Relaxed crystal structures

Rb2K2BeAs2 (R-3m), relaxed in r2SCAN+rVV10:
{"group": "R-3m", "cell": {"a": 5.805, "c": 25.59}, "sites": [["Rb", "6c", 0, 0, 0.3735], ["K", "6c", 0, 0, 0.2085], ["Be", "3a", 0, 0, 0], ["As", "6c", 0, 0, 0.0809]]}

Na4HgAs2 (R-3m), relaxed in r2SCAN+rVV10:
{"group": "R-3m", "cell": {"a": 5.057, "c": 26.175}, "sites": [["Na", "6c", 0, 0, 0.401], ["Na", "6c", 0, 0, 0.2073], ["Hg", "3a", 0, 0, 0], ["As", "6c", 0, 0, 0.0947]]}

Na4CdAs2 (R-3m), relaxed in r2SCAN+rVV10:
{"group": "R-3m", "cell": {"a": 5.079, "c": 26.144}, "sites": [["Na", "6c", 0, 0, 0.4049], ["Na", "6c", 0, 0, 0.2073], ["Cd", "3a", 0, 0, 0], ["As", "6c", 0, 0, 0.0947]]}

Na4HgSb2 (R-3m), relaxed in r2SCAN+rVV10:
{"group": "R-3m", "cell": {"a": 5.357, "c": 27.929}, "sites": [["Na", "6c", 0, 0, 0.4], ["Na", "6c", 0, 0, 0.2086], ["Hg", "3a", 0, 0, 0], ["Sb", "6c", 0, 0, 0.095]]}

Na4HgAs2 (P63/mmc), relaxed in r2SCAN+rVV10:
{"group": "P6_3/mmc", "cell": {"a": 5.067, "c": 17.457}, "sites": [["Na", "4e", 0, 0, 0.359], ["Na", "4f", "1/3", "2/3", 0.5612], ["Hg", "2c", "1/3", "2/3", 0.25], ["As", "4f", "1/3", "2/3", 0.3924]]}

Na4HgAs2 (I212121), relaxed in r2SCAN+rVV10:
{"group": "I2_12_12_1", "cell": {"a": 6.845, "b": 6.691, "c": 13.972}, "sites": [["Hg", "4c", 0, 0.25, 0.3946], ["Na", "4c", 0, 0.25, 0.8815], ["Na", "4c", 0, 0.25, 0.107], ["Na", "4c", 0, 0.25, 0.6191], ["Na", "4a", 0.7831, 0, 0.25], ["As", "4a", 0.2316, 0, 0.25], ["As", "4b", 0.25, 0.513, 0]]}

Na4HgAs2 (Immm), relaxed in r2SCAN+rVV10:
{"group": "Immm", "cell": {"a": 5.113, "b": 8.927, "c": 9.163}, "sites": [["Na", "8l", 0, 0.3306, 0.2124], ["Hg", "2a", 0, 0, 0], ["As", "4i", 0, 0, 0.2743]]}
